Relaxed crystal structures

Bi2Se3 (C2/m), relaxed in r2SCAN+rVV10:
{"group": "C2/m", "cell": {"a": 14.418, "b": 8.293, "c": 10.325, "beta": 90.37}, "sites": [["Bi", "4i", 0.7497, 0, 0.0144], ["Bi", "4i", 0.9158, 0, 0.3481], ["Bi", "8j", 0.6642, 0.249, 0.3158], ["Se", "4i", 0.5838, 0, 0.162], ["Se", "4i", 0.0817, 0, 0.1641], ["Se", "8j", 0.831, 0.2503, 0.1684], ["Se", "4i", 0.7509, 0, 0.4997], ["Se", "4h", 0.5, 0.2515, 0.5]]}

Bi3GaSe6 (I41/amd), relaxed in r2SCAN+rVV10:
{"group": "I4_1/amd", "origin": 2, "cell": {"a": 8.307, "c": 34.186}, "sites": [["Ga", "8e", 0, 0.25, 0.2075], ["Bi", "8c", 0, 0, 0], ["Bi", "16h", 0, 0.9794, 0.3363], ["Se", "16h", 0, 0.002, 0.2486], ["Se", "16h", 0, 0.0058, 0.0856], ["Se", "16h", 0, -0.0054, 0.4211]]}

Bi3GaSe6 (C2), relaxed in r2SCAN+rVV10:
{"group": "C2", "cell": {"a": 14.054, "b": 8.118, "c": 10.039, "beta": 89.4}, "sites": [["Ga", "4c", 0.3177, 0.024, 0.2527], ["Bi", "4c", 0.8276, -0.0123, 0.3139], ["Bi", "4c", 0.0804, 0.2431, 0.3123], ["Bi", "4c", 0.0783, 0.7303, 0.3122], ["Se", "4c", 0.1635, -0.0069, 0.1449], ["Se", "4c", 0.4163, 0.2403, 0.1479], ["Se", "4c", 0.3984, 0.7725, 0.1779], ["Se", "4c", 0.3338, -0.0125, 0.8493], ["Se", "2b", 0, -0.0132, 0.5], ["Se", "2b", 0, 0.489, 0.5], ["Se", "4c", 0.2655, 0.1723, 0.4575]]}

Bi2Se3 (Pnnm), relaxed in r2SCAN:
{"group": "Pnnm", "cell": {"a": 12.704, "b": 17.945, "c": 4.16}, "sites": [["Bi", "4g", 0.319, 0.9951, 0], ["Bi", "4g", 0.9892, 0.3281, 0], ["Bi", "4g", 0.3463, 0.3385, 0], ["Se", "2c", 0, 0.5, 0], ["Se", "4g", -0.0012, 0.168, 0], ["Se", "4g", 0.3349, 0.1669, 0], ["Se", "4g", 0.6672, 0.1636, 0], ["Se", "4g", 0.3358, 0.4963, 0]]}

Bi2Se3 (R-3c), relaxed in r2SCAN:
{"group": "R-3c", "cell": {"a": 7.429, "c": 19.757}, "sites": [["Bi", "12c", 0, 0, 0.3477], ["Se", "18e", 0.2972, 0, 0.25]]}

BiSe2 (C2/m), relaxed in r2SCAN:
{"group": "C2/m", "cell": {"a": 16.669, "b": 4.149, "c": 8.206, "beta": 139.3}, "sites": [["Bi", "4i", 0.3956, 0, 0.1184], ["Se", "4i", 0.1506, 0, 0.6981], ["Se", "4i", 0.8921, 0, 0.8574]]}

BiGaSe3 (C2/m), relaxed in r2SCAN+rVV10:
{"group": "C2/m", "cell": {"a": 17.597, "b": 4.032, "c": 7.985, "beta": 101.71}, "sites": [["Bi", "4i", 0.1556, 0, 0.8059], ["Ga", "4i", 0.4051, 0, 0.6929], ["Se", "4i", 0.6768, 0, 0.0923], ["Se", "4i", 0.6846, 0, 0.5772], ["Se", "4i", 0.9828, 0, 0.7487]]}

BiGaSe3 (Cm), relaxed in r2SCAN+rVV10:
{"group": "Cm", "cell": {"a": 21.696, "b": 4.013, "c": 6.491, "beta": 92.84}, "sites": [["Bi", "2a", 0.0923, 0, 0.289], ["Bi", "2a", 0.4128, 0, 0.7581], ["Ga", "2a", 0.6415, 0, 0.8536], ["Ga", "2a", 0.8633, 0, 0.3062], ["Se", "2a", 0.1908, 0, 0.0197], ["Se", "2a", 0.5407, 0, 0.9917], ["Se", "2a", 0.6664, 0, 0.5035], ["Se", "2a", 0.3145, 0, 0.4579], ["Se", "2a", 0.9644, 0, 0.4776], ["Se", "2a", 0.8383, 0, 0.9472]]}

Bi2Se3 (C2/m), relaxed in r2SCAN:
{"group": "C2/m", "cell": {"a": 14.725, "b": 8.373, "c": 10.394, "beta": 90}, "sites": [["Bi", "4i", 0.7491, 0, 0.0154], ["Bi", "4i", 0.9174, 0, 0.3477], ["Bi", "8j", 0.6656, 0.249, 0.3173], ["Se", "4i", 0.5878, 0, 0.1652], ["Se", "4i", 0.0859, 0, 0.1687], ["Se", "8j", 0.8278, 0.2476, 0.1683], ["Se", "4i", 0.7548, 0, 0.4974], ["Se", "4h", 0.5, 0.2572, 0.5]]}

Bi4Ga2Se9 (C2/m), relaxed in r2SCAN+rVV10:
{"group": "C2/m", "cell": {"a": 19.928, "b": 4.061, "c": 13.602, "beta": 128.47}, "sites": [["Bi", "4i", 0.1886, 0, 0.2094], ["Bi", "4i", 0.4918, 0, 0.1655], ["Ga", "4i", 0.8613, 0, 0.2815], ["Se", "2a", 0, 0, 0], ["Se", "4i", 0.72, 0, 0.0839], ["Se", "4i", 0.3707, 0, 0.3971], ["Se", "4i", 0.6645, 0, 0.3404], ["Se", "4i", 0.9938, 0, 0.3124]]}
